Relaxed surfaces of AlSb3 (P63mc)

Miller indices refer to the conventional cell with roughly a = 12.7 Å, c = 7.1 Å. A slab's termination, or an adsorbate's site, needn't be the most stable one. Unless it was free, the lattice is the bulk crystal's, which may come from another functional.

A (10-10) slab (6 Al and 18 Sb atoms), relaxed in r2SCAN+rVV10:
24
Lattice="6.9238 0 0 0 12.5311 0 0 0 22.7981" pbc="T T F"
Sb 2.679 6.266 6.884
Al 0.175 6.266 7.815
Sb 6.248 3.809 8.117
Sb 6.248 8.722 8.117
Sb 3.39 3.864 8.194
Sb 3.39 8.667 8.194
Sb 6.862 0 10.209
Sb 2.79 0 10.358
Al 6.796 4.348 10.687
Al 6.796 8.183 10.687
Sb 2.574 4.176 10.874
Sb 2.574 8.356 10.874
Sb 6.035 2.09 11.924
Sb 6.035 10.441 11.924
Al 3.334 1.917 12.111
Al 3.334 10.614 12.111
Sb 6.252 6.266 12.44
Sb 3.4 6.266 12.589
Sb 6.852 2.401 14.604
Sb 6.852 10.13 14.604
Sb 2.786 2.456 14.681
Sb 2.786 10.075 14.681
Al 3.636 0 14.983
Sb 6.141 0 15.915

A (11-20) slab (12 Al and 36 Sb atoms), relaxed in r2SCAN+rVV10:
48
Lattice="6.9238 0 0 0 21.7046 0 0 0 25.568" pbc="T T F"
Sb 2.782 8.613 7.15
Sb 6.85 8.585 7.215
Sb 3.388 13.12 7.215
Sb 6.244 13.092 7.15
Sb 6.132 5.853 7.311
Sb 2.67 15.851 7.311
Al 3.631 6.334 8.119
Al 0.169 15.37 8.119
Sb 2.782 4.355 9.605
Al 3.339 9.435 9.638
Al 6.801 12.269 9.638
Sb 6.244 17.35 9.605
Sb 6.849 4.446 9.656
Sb 6.039 9.692 9.675
Sb 2.577 12.013 9.675
Sb 3.387 17.259 9.656
Al 3.341 6.106 11.557
Al 6.803 15.599 11.557
Sb 6.043 6.08 11.806
Sb 2.581 15.625 11.806
Sb 2.794 8.645 12.115
Sb 6.256 13.059 12.115
Sb 6.865 8.757 12.217
Sb 3.403 12.947 12.217
Sb 3.403 2.095 13.351
Sb 6.865 19.61 13.351
Sb 6.256 2.207 13.453
Sb 2.794 19.498 13.453
Sb 2.581 4.773 13.762
Sb 6.043 16.932 13.762
Al 6.803 4.746 14.011
Al 3.341 16.958 14.011
Sb 2.577 1.161 15.893
Al 6.801 1.417 15.93
Sb 3.387 6.407 15.912
Sb 6.849 15.298 15.912
Al 3.339 20.288 15.93
Sb 6.039 20.544 15.893
Sb 6.244 6.498 15.963
Sb 2.782 15.207 15.963
Al 0.169 4.518 17.449
Al 3.631 17.187 17.449
Sb 2.67 4.999 18.257
Sb 6.132 16.706 18.257
Sb 6.244 2.239 18.418
Sb 3.388 2.267 18.353
Sb 6.85 19.437 18.353
Sb 2.782 19.465 18.418

A (21-30) slab (18 Al and 54 Sb atoms), relaxed in r2SCAN+rVV10 with the first 40 atoms held:
72
Lattice="6.9238 0 0 0 33.1543 0 0 0 28.4816" pbc="T T F"
Sb 2.602 27.654 11.308
Sb 3.435 2.838 11.365
Sb 6.291 2.86 11.391
Sb 2.829 16.131 11.364
Sb 6.897 16.098 11.371
Al 6.823 5.459 11.47
Sb 3.435 25.101 12.195
Sb 6.291 25.112 12.163
Sb 2.829 31.724 12.216
Sb 6.897 31.735 12.184
Al 3.361 18.222 12.91
Sb 3.435 7.584 13.009
Sb 6.291 7.551 13.016
Sb 2.829 20.821 12.989
Sb 6.897 20.844 13.015
Sb 6.063 18.143 13.138
Sb 6.063 29.182 13.072
Al 3.361 29.34 13.255
Sb 2.602 2.33 14.02
Al 6.823 2.567 13.975
Sb 6.063 0.038 14.461
Al 3.361 32.955 14.507
Al 6.823 6.182 15.227
Sb 2.602 17.379 15.344
Sb 2.602 6.34 15.409
Sb 3.435 14.679 15.467
Sb 6.291 14.701 15.493
Sb 6.897 27.939 15.472
Sb 2.829 27.972 15.466
Al 6.823 17.3 15.572
Sb 3.435 3.787 16.297
Sb 6.291 3.798 16.265
Sb 2.829 10.411 16.318
Sb 6.897 10.422 16.286
Al 3.361 30.063 17.011
Sb 3.435 19.425 17.111
Sb 6.291 19.391 17.117
Sb 2.829 32.662 17.091
Sb 6.897 32.684 17.116
Sb 6.063 7.869 17.174
Sb 2.688 26.965 6.888
Sb 6.273 24.22 7.273
Sb 3.417 24.262 7.295
Al 0.192 26.644 7.782
Sb 2.827 19.809 8.121
Sb 6.893 19.745 8.173
Sb 6.173 17.085 8.811
Sb 3.417 28.832 8.884
Sb 6.273 28.865 8.878
Al 3.68 17.754 9.497
Sb 2.613 23.641 9.918
Al 6.835 23.874 9.87
Al 3.381 21.106 10.402
Sb 6.083 21.332 10.355
Sb 2.645 5.612 11.026
Al 6.825 27.502 11.122
Al 3.363 8.021 17.36
Sb 6.107 29.91 17.456
Sb 2.621 14.19 18.127
Al 6.842 14.417 18.08
Al 3.373 11.649 18.611
Sb 6.075 11.882 18.563
Al 0.219 17.769 18.984
Sb 2.811 6.658 19.604
Sb 6.879 6.69 19.598
Sb 2.711 18.437 19.671
Sb 3.431 15.777 20.309
Sb 6.289 15.713 20.361
Al 3.654 8.879 20.7
Sb 2.811 11.302 21.209
Sb 6.879 11.26 21.187
Sb 6.15 8.557 21.593
